Relaxed crystal structures

ZrVCo (Pnma), relaxed in PBEsol:
{"group": "Pnma", "cell": {"a": 6.652, "b": 3.819, "c": 7.117}, "sites": [["Zr", "4c", 0.0153, 0.25, 0.1805], ["V", "4c", 0.1499, 0.25, 0.5723], ["Co", "4c", 0.2952, 0.25, 0.9044]]}

VCo2 (Pnma), relaxed in PBEsol:
{"group": "Pnma", "cell": {"a": 4.939, "b": 3.516, "c": 7.431}, "sites": [["Co", "4c", 0.1088, 0.25, 0.2453], ["Co", "4c", 0.1363, 0.25, 0.5787], ["V", "4c", 0.1533, 0.25, 0.9022]]}

MoCoNi (Pnma), relaxed in PBEsol:
{"group": "Pnma", "cell": {"a": 5.131, "b": 3.605, "c": 7.656}, "sites": [["Ni", "4c", 0.1218, 0.25, 0.2483], ["Co", "4c", 0.1269, 0.25, 0.5838], ["Mo", "4c", 0.1446, 0.25, 0.9118]]}

TcCoNi (Pnma), relaxed in PBEsol:
{"group": "Pnma", "cell": {"a": 4.375, "b": 4.099, "c": 7.589}, "sites": [["Tc", "4c", 0.3178, 0.25, 0.0034], ["Co", "4c", 0.3319, 0.25, 0.332], ["Ni", "4c", 0.3342, 0.25, 0.6721]]}
